Relaxed structures: P63/mmc Hf(0001) on Pna21 BiInO3(100)

11 cells of Hf(0001) on 2 of BiInO3(100), with [5-4-10] along [001]; the film is strained by +1.1% and −4.2% in the plane and +0.4% along its normal. The learned potential PET-MAD placed the film on the substrate, for up to three pairs of terminations. DFT then relaxed up to 6 Å on each side of the interface, with the rest of the substrate held and the rest of the film rigid, and the same atoms of each slab alone.

The interface (Bi28Hf55In28O84), relaxed in r2SCAN+rVV10:
195
Lattice="0 8.3225 0 -11.2366 0 0 0 0 46.08" pbc="T T F"
O -7.404 5.842 6.814
O -1.785 5.842 6.814
O -7.299 1.858 6.885
O -1.681 1.858 6.885
Bi -8.197 0.002 7.346
Bi -2.579 0.002 7.346
O -10.504 3.949 7.512
O -4.886 3.949 7.512
In -5.674 5.933 7.936
In -0.056 5.933 7.936
In -11.212 2.031 8.008
In -5.594 2.031 8.008
Bi -8.383 4.308 8.004
Bi -2.765 4.308 8.004
O -6.259 8.033 8.199
O -0.64 8.033 8.199
O -9.364 6.187 8.778
O -3.746 6.187 8.778
O -9.441 1.15 8.9
O -3.823 1.15 8.9
O -6.72 5.354 9.7
O -1.101 5.354 9.7
O -6.467 1.953 9.961
O -0.849 1.953 9.961
O -9.111 3.852 10.5
O -3.492 3.852 10.5
Bi -5.655 8.252 10.51
Bi -0.037 8.252 10.51
In -8.456 1.85 10.775
In -2.838 1.85 10.775
In -8.458 5.98 10.816
In -2.839 5.98 10.816
O -7.795 8.021 11.094
O -2.177 8.021 11.094
Bi -5.622 4.11 11.225
Bi -0.004 4.11 11.225
O -10.337 6.107 11.819
O -4.718 6.107 11.819
O -10.143 1.204 12.053
O -4.524 1.204 12.053
O -7.333 5.366 12.582
O -1.715 5.366 12.582
O -7.53 1.941 12.83
O -1.912 1.941 12.83
O -10.594 3.872 13.533
O -4.975 3.872 13.533
Bi -8.42 8.309 13.46
Bi -2.802 8.309 13.46
In -11.235 1.855 13.811
In -5.616 1.855 13.811
In -5.62 6.017 13.81
In -0.002 6.017 13.81
O -6.261 8.034 14.088
O -0.643 8.034 14.088
Bi -8.435 4.148 14.161
Bi -2.816 4.148 14.161
O -9.325 6.102 14.791
O -3.706 6.102 14.791
O -9.521 1.204 15.039
O -3.903 1.204 15.039
O -6.712 5.366 15.567
O -1.094 5.366 15.567
O -6.516 1.941 15.816
O -0.897 1.941 15.816
Bi -5.625 8.309 16.446
Bi -0.007 8.309 16.446
O -9.07 3.872 16.518
O -3.452 3.872 16.518
In -8.429 1.855 16.797
In -2.811 1.855 16.797
In -8.425 6.017 16.795
In -2.807 6.017 16.795
Bi -11.229 4.148 17.147
Bi -5.611 4.148 17.147
O -7.784 8.034 17.074
O -2.166 8.034 17.074
O -10.339 6.102 17.777
O -4.721 6.102 17.777
O -10.143 1.204 18.025
O -4.524 1.204 18.025
O -7.333 5.366 18.553
O -1.715 5.366 18.553
O -7.53 1.941 18.801
O -1.912 1.941 18.801
Bi -8.42 8.309 19.431
Bi -2.802 8.309 19.431
O -10.594 3.872 19.504
O -4.975 3.872 19.504
In -11.235 1.855 19.783
In -5.616 1.855 19.783
In -5.62 6.017 19.781
In -0.002 6.017 19.781
Bi -8.435 4.148 20.132
Bi -2.816 4.148 20.132
O -6.261 8.034 20.06
O -0.643 8.034 20.06
O -9.325 6.102 20.763
O -3.706 6.102 20.763
O -9.521 1.204 21.011
O -3.903 1.204 21.011
O -6.712 5.366 21.539
O -1.094 5.366 21.539
O -6.618 1.956 21.712
O -0.818 1.917 21.82
Bi -5.691 0.101 22.413
O -3.465 3.835 22.36
Bi -0.012 8.293 22.372
O -8.951 3.874 22.586
In -2.795 6.135 22.706
In -2.761 1.781 22.772
In -8.485 1.874 22.784
In -8.332 5.929 22.822
O -2.09 8.079 22.948
Bi -5.45 4.064 23.024
O -8.152 8.042 22.996
Bi -11.232 4.224 23.298
O -4.706 6.085 23.574
O -4.65 1.521 23.677
O -10.172 1.134 24.173
O -10.001 5.891 24.243
O -1.717 5.349 24.334
O -1.921 2.321 24.63
O -7.228 1.477 24.714
O -7.226 6.337 24.767
O -4.498 3.921 25.239
Bi -8.469 8.138 25.158
In -5.312 1.872 25.631
O -11.145 3.678 25.62
In -5.31 6.047 25.635
Bi -2.35 4.021 25.775
In -0.259 1.573 25.875
In -9.883 5.131 26.324
Bi -3.42 8.091 26.436
Bi -7.094 4.021 26.913
O -6.431 0.916 28.228
O -9.269 1.745 28.187
O -2.233 5.572 28.237
O -8.29 7.065 28.199
O -0.105 7.694 28.158
O -2.809 2.093 28.39
Hf -1.439 0.693 28.992
Hf -4.642 1.447 29.028
Hf -9.639 8.282 29.072
Hf -10.62 2.96 29.152
Hf -2.579 3.858 29.247
Hf -0.492 6.028 29.235
Hf -7.596 2.219 29.317
Hf -8.682 5.294 29.281
Hf -3.549 6.781 29.274
Hf -6.625 7.511 29.287
Hf -5.598 4.521 29.412
Hf -10.964 1.208 31.696
Hf -0.736 4.195 31.714
Hf -1.766 7.282 31.721
Hf -4.822 8.047 31.747
Hf -7.918 0.426 31.767
Hf -5.786 2.651 31.762
Hf -8.937 3.463 31.759
Hf -3.774 5.011 31.79
Hf -6.885 5.736 31.785
Hf -9.948 6.512 31.758
Hf -2.792 1.968 31.871
Hf -1.511 0.746 34.305
Hf -4.576 1.502 34.305
Hf -7.64 2.259 34.305
Hf -10.705 3.016 34.305
Hf -2.533 3.772 34.305
Hf -5.598 4.529 34.305
Hf -8.662 5.285 34.305
Hf -0.49 6.042 34.305
Hf -3.554 6.799 34.305
Hf -6.619 7.555 34.305
Hf -9.683 8.312 34.305
Hf -7.897 0.43 36.876
Hf -10.962 1.186 36.876
Hf -2.79 1.943 36.876
Hf -5.854 2.7 36.876
Hf -8.919 3.456 36.876
Hf -0.747 4.213 36.876
Hf -3.811 4.969 36.876
Hf -6.876 5.726 36.876
Hf -9.94 6.482 36.876
Hf -1.768 7.239 36.876
Hf -4.833 7.996 36.876
Hf -1.488 0.709 39.312
Hf -4.553 1.465 39.312
Hf -7.617 2.222 39.312
Hf -10.682 2.979 39.312
Hf -2.51 3.735 39.312
Hf -5.574 4.492 39.312
Hf -8.639 5.248 39.312
Hf -0.467 6.005 39.312
Hf -3.531 6.761 39.312
Hf -6.596 7.518 39.312
Hf -9.66 8.275 39.312

The strained slab of P63/mmc Hf(0001) alone (Hf55), relaxed in r2SCAN+rVV10:
55
Lattice="0 8.3225 0 -11.2366 0 0 0 0 23.04" pbc="T T F"
Hf -1.466 0.685 6.541
Hf -4.531 1.44 6.541
Hf -7.595 2.197 6.541
Hf -10.659 2.954 6.54
Hf -2.488 3.71 6.542
Hf -5.552 4.467 6.54
Hf -8.617 5.224 6.542
Hf -0.444 5.98 6.54
Hf -3.51 6.737 6.541
Hf -6.572 7.493 6.54
Hf -9.639 8.25 6.541
Hf -7.849 0.399 8.929
Hf -10.914 1.157 8.93
Hf -2.742 1.913 8.93
Hf -5.807 2.67 8.929
Hf -8.871 3.426 8.93
Hf -0.698 4.182 8.929
Hf -3.764 4.939 8.93
Hf -6.828 5.696 8.929
Hf -9.893 6.453 8.931
Hf -1.72 7.209 8.929
Hf -4.785 7.966 8.93
Hf -1.482 0.717 11.518
Hf -4.546 1.473 11.518
Hf -7.611 2.23 11.518
Hf -10.675 2.986 11.518
Hf -2.503 3.743 11.518
Hf -5.568 4.499 11.518
Hf -8.632 5.256 11.518
Hf -0.46 6.013 11.518
Hf -3.525 6.769 11.518
Hf -6.589 7.526 11.518
Hf -9.654 8.282 11.518
Hf -7.867 0.4 14.089
Hf -10.932 1.157 14.089
Hf -2.76 1.913 14.089
Hf -5.824 2.67 14.089
Hf -8.889 3.427 14.089
Hf -0.717 4.183 14.089
Hf -3.781 4.94 14.089
Hf -6.846 5.696 14.089
Hf -9.911 6.453 14.089
Hf -1.738 7.21 14.089
Hf -4.803 7.966 14.089
Hf -1.459 0.679 16.526
Hf -4.523 1.436 16.526
Hf -7.588 2.193 16.526
Hf -10.652 2.949 16.526
Hf -2.48 3.706 16.526
Hf -5.545 4.462 16.526
Hf -8.609 5.219 16.526
Hf -0.437 5.976 16.526
Hf -3.502 6.732 16.526
Hf -6.566 7.489 16.526
Hf -9.631 8.245 16.526
